Relaxed surfaces of RhSi (P213)

Miller indices refer to the conventional cell with roughly a = 4.7 Å. A slab's termination, or an adsorbate's site, needn't be the most stable one. Unless it was free, the lattice is the bulk crystal's, which may come from another functional.

A (100) slab with C added as an adsorbate (1 C, 16 Rh and 16 Si atoms), relaxed in RPBE with the first 16 atoms held:
33
Lattice="4.7411 4.7411 0 -4.7411 4.7411 0 0 0 22.3802" pbc="T T F"
Rh -3.934 5.466 6.047
Rh 0.807 5.466 6.047
Si 1.586 3.028 6.091
Si 1.586 7.769 6.091
Si -1.576 5.496 6.738
Si 3.165 5.496 6.738
Rh -0.771 3.103 6.867
Rh -0.771 7.844 6.867
Si 0.739 1.613 8.318
Si 0.739 6.354 8.318
Rh -3.114 3.992 8.357
Rh 1.627 3.992 8.357
Si -0.76 3.993 9.173
Si 3.981 3.993 9.173
Rh -1.651 6.354 9.19
Rh 3.09 6.354 9.19
Rh 0.711 0.769 10.694
Si 1.606 3.093 10.682
Rh 0.711 5.479 10.666
Si 1.6 7.855 10.699
Si 3.106 5.49 11.546
Rh -0.713 7.83 11.494
Rh -0.813 3.122 11.558
Si -1.589 5.478 11.586
Rh 1.701 3.971 12.926
Rh -3.193 4.03 13.035
Si 0.814 1.559 13.087
Si 0.735 6.277 13.187
C -0.067 3.05 13.738
Si 3.959 4.06 13.818
Rh 3.052 6.34 13.829
Rh -1.572 6.421 13.848
Si -1.293 4.183 14.437

A (100) slab with C added as an adsorbate (1 C, 16 Rh and 16 Si atoms), relaxed in RPBE with the first 16 atoms held:
33
Lattice="4.7411 4.7411 0 -4.7411 4.7411 0 0 0 22.3802" pbc="T T F"
Rh -3.934 5.466 6.047
Rh 0.807 5.466 6.047
Si 1.586 3.028 6.091
Si 1.586 7.769 6.091
Si -1.576 5.496 6.738
Si 3.165 5.496 6.738
Rh -0.771 3.103 6.867
Rh -0.771 7.844 6.867
Si 0.739 1.613 8.318
Si 0.739 6.354 8.318
Rh -3.114 3.992 8.357
Rh 1.627 3.992 8.357
Si -0.76 3.993 9.173
Si 3.981 3.993 9.173
Rh -1.651 6.354 9.19
Rh 3.09 6.354 9.19
Rh 0.719 0.782 10.698
Si 1.601 3.126 10.685
Rh 0.721 5.485 10.68
Si 1.595 7.852 10.704
Rh -0.773 3.103 11.519
Si -1.604 5.489 11.55
Rh -0.737 7.837 11.523
Si 3.109 5.463 11.558
Rh 1.573 3.98 13.016
Rh -3.111 4.101 12.99
Si 0.819 1.722 13.185
Si 0.763 6.352 13.156
Si -0.763 3.979 13.839
Rh 3.079 6.388 13.806
Si 3.756 3.817 13.946
Rh -1.529 6.274 13.875
C 0.124 0.443 14.318

A (100) slab (16 Rh and 16 Si atoms), relaxed in RPBE with the first 16 atoms held:
32
Lattice="4.7411 4.7411 0 -4.7411 4.7411 0 0 0 22.3802" pbc="T T F"
Rh -3.934 5.466 6.047
Rh 0.807 5.466 6.047
Si 1.586 3.028 6.091
Si 1.586 7.769 6.091
Si -1.576 5.496 6.738
Si 3.165 5.496 6.738
Rh -0.771 3.103 6.867
Rh -0.771 7.844 6.867
Si 0.739 1.613 8.318
Si 0.739 6.354 8.318
Rh -3.114 3.992 8.357
Rh 1.627 3.992 8.357
Si -0.76 3.993 9.173
Si 3.981 3.993 9.173
Rh -1.651 6.354 9.19
Rh 3.09 6.354 9.19
Rh 0.718 0.759 10.69
Si 1.611 3.121 10.707
Rh 0.717 5.501 10.689
Si 1.61 7.862 10.708
Rh -0.745 3.121 11.522
Rh -0.744 7.861 11.522
Si -1.631 5.5 11.562
Si 3.11 5.5 11.561
Rh -3.139 4.008 13.012
Rh 1.604 4.009 13.011
Si 0.795 1.616 13.147
Si 0.796 6.357 13.148
Rh -1.56 1.647 13.833
Si -0.778 4.083 13.784
Si 3.963 4.083 13.785
Rh -1.561 6.386 13.833

A (110) slab (12 Rh and 12 Si atoms), relaxed in RPBE:
24
Lattice="4.7411 0 0 0 6.7049 0 0 0 23.9527" pbc="T T F"
Si 1.668 1.569 7.29
Rh 4.055 0.979 7.842
Si 0.683 5.629 7.859
Rh 2.991 5.118 8.553
Rh 0.715 3.36 8.712
Si 3.138 2.812 9.248
Rh 1.656 0.736 9.565
Si 3.992 0.025 10.075
Si 1.625 5.001 10.513
Si 0.756 2.31 11.146
Rh 4.078 4.329 11.154
Rh 3.09 1.687 11.797
Rh 0.72 6.694 12.156
Rh 1.707 4.052 12.798
Si 3.127 6.071 12.807
Si 3.995 3.38 13.439
Si 1.622 1.651 13.878
Rh 4.026 0.94 14.387
Si 0.767 5.569 14.704
Rh 3.086 5.021 15.241
Rh 0.621 3.263 15.4
Rh 1.684 0.698 16.11
Si 3.053 2.752 16.093
Si 4.038 0.107 16.662

A (110) slab with C added as an adsorbate (1 C, 24 Rh and 24 Si atoms), relaxed in RPBE with the first 30 atoms held:
49
Lattice="4.7411 6.7049 0 -4.7411 6.7049 0 0 0 23.9527" pbc="T T F"
Si -3.073 8.274 6.04
Si 1.668 8.274 6.04
Rh -0.686 0.979 6.592
Si 0.683 5.629 6.609
Rh -0.686 7.683 6.592
Si 0.683 12.334 6.609
Rh -1.75 5.118 7.303
Rh 2.991 5.118 7.303
Rh 0.715 3.36 7.462
Rh 0.715 10.065 7.462
Si -1.603 2.812 7.998
Si -1.603 9.517 7.998
Rh -3.085 7.441 8.315
Rh 1.656 7.441 8.315
Si -0.749 6.73 8.825
Si 3.992 6.73 8.825
Si -3.117 5.001 9.263
Si 1.625 5.001 9.263
Si 0.756 2.31 9.896
Rh -0.663 4.329 9.904
Si 0.756 9.015 9.896
Rh -0.663 11.034 9.904
Rh -1.651 8.392 10.547
Rh 3.09 8.392 10.547
Rh -4.021 6.694 10.906
Rh 0.72 6.694 10.906
Rh 1.707 4.052 11.548
Rh 1.707 10.757 11.548
Si -1.614 6.071 11.557
Si 3.127 6.071 11.557
Si -0.78 3.347 12.173
Si -0.744 10.062 12.171
Si -3.112 8.337 12.626
Si 1.611 8.385 12.605
Rh -0.712 7.661 13.117
Si 0.69 5.542 13.34
Rh 4.024 7.524 13.281
Si -3.937 5.6 13.423
Rh 2.996 5 14.031
Rh -1.669 5.056 14.013
Rh 0.549 3.228 14.097
Rh 0.622 10.012 14.155
Rh 1.635 7.336 14.789
Rh -2.876 7.545 14.908
Si -1.591 9.488 14.915
Si -1.77 2.847 14.963
C 3.399 6.521 15.198
Si -0.647 6.771 15.419
Si -0.254 1.165 15.911

A (110) slab with C added as an adsorbate (1 C, 24 Rh and 24 Si atoms), relaxed in RPBE with the first 30 atoms held:
49
Lattice="4.7411 6.7049 0 -4.7411 6.7049 0 0 0 23.9527" pbc="T T F"
Si -3.073 8.274 6.04
Si 1.668 8.274 6.04
Rh -0.686 0.979 6.592
Si 0.683 5.629 6.609
Rh -0.686 7.683 6.592
Si 0.683 12.334 6.609
Rh -1.75 5.118 7.303
Rh 2.991 5.118 7.303
Rh 0.715 3.36 7.462
Rh 0.715 10.065 7.462
Si -1.603 2.812 7.998
Si -1.603 9.517 7.998
Rh -3.085 7.441 8.315
Rh 1.656 7.441 8.315
Si -0.749 6.73 8.825
Si 3.992 6.73 8.825
Si -3.117 5.001 9.263
Si 1.625 5.001 9.263
Si 0.756 2.31 9.896
Rh -0.663 4.329 9.904
Si 0.756 9.015 9.896
Rh -0.663 11.034 9.904
Rh -1.651 8.392 10.547
Rh 3.09 8.392 10.547
Rh -4.021 6.694 10.906
Rh 0.72 6.694 10.906
Rh 1.707 4.052 11.548
Rh 1.707 10.757 11.548
Si -1.614 6.071 11.557
Si 3.127 6.071 11.557
Si -0.776 3.376 12.186
Si -0.727 10.077 12.179
Si -3.093 8.359 12.554
Si 1.611 8.374 12.609
Rh -0.737 7.658 13.115
Rh 4.027 7.656 13.199
Si 0.747 5.568 13.371
Si 0.762 12.289 13.432
Rh -1.673 5.006 14.015
Rh 3.093 5.015 14.001
Rh 0.658 3.251 14.104
Rh 0.64 9.986 14.157
Rh 1.522 7.353 14.808
Rh -3.037 7.565 14.848
Si -1.574 9.48 14.88
Si -1.75 2.741 14.989
C -0.162 1.705 15.345
Si -0.748 6.767 15.407
Si 3.689 6.738 15.602

A (110) slab (24 Rh and 24 Si atoms), relaxed in RPBE with the first 30 atoms held:
48
Lattice="4.7411 6.7049 0 -4.7411 6.7049 0 0 0 23.9527" pbc="T T F"
Si -3.073 8.274 6.04
Si 1.668 8.274 6.04
Rh -0.686 0.979 6.592
Si 0.683 5.629 6.609
Rh -0.686 7.683 6.592
Si 0.683 12.334 6.609
Rh -1.75 5.118 7.303
Rh 2.991 5.118 7.303
Rh 0.715 3.36 7.462
Rh 0.715 10.065 7.462
Si -1.603 2.812 7.998
Si -1.603 9.517 7.998
Rh -3.085 7.441 8.315
Rh 1.656 7.441 8.315
Si -0.749 6.73 8.825
Si 3.992 6.73 8.825
Si -3.117 5.001 9.263
Si 1.625 5.001 9.263
Si 0.756 2.31 9.896
Rh -0.663 4.329 9.904
Si 0.756 9.015 9.896
Rh -0.663 11.034 9.904
Rh -1.651 8.392 10.547
Rh 3.09 8.392 10.547
Rh -4.021 6.694 10.906
Rh 0.72 6.694 10.906
Rh 1.707 4.052 11.548
Rh 1.707 10.757 11.548
Si -1.614 6.071 11.557
Si 3.127 6.071 11.557
Si -0.745 3.378 12.188
Si -0.747 10.084 12.186
Si -3.121 8.358 12.627
Si 1.62 8.358 12.629
Rh -0.716 7.646 13.138
Rh 4.027 7.647 13.137
Si 0.769 5.574 13.455
Si 0.77 12.277 13.454
Rh -1.653 5.025 13.99
Rh 3.085 5.026 13.987
Rh 0.621 3.266 14.148
Rh 0.616 9.971 14.147
Si -1.692 2.756 14.842
Si -1.694 9.46 14.843
Rh -3.056 7.405 14.859
Rh 1.683 7.405 14.864
Si -0.702 6.816 15.413
Si 4.037 6.812 15.41
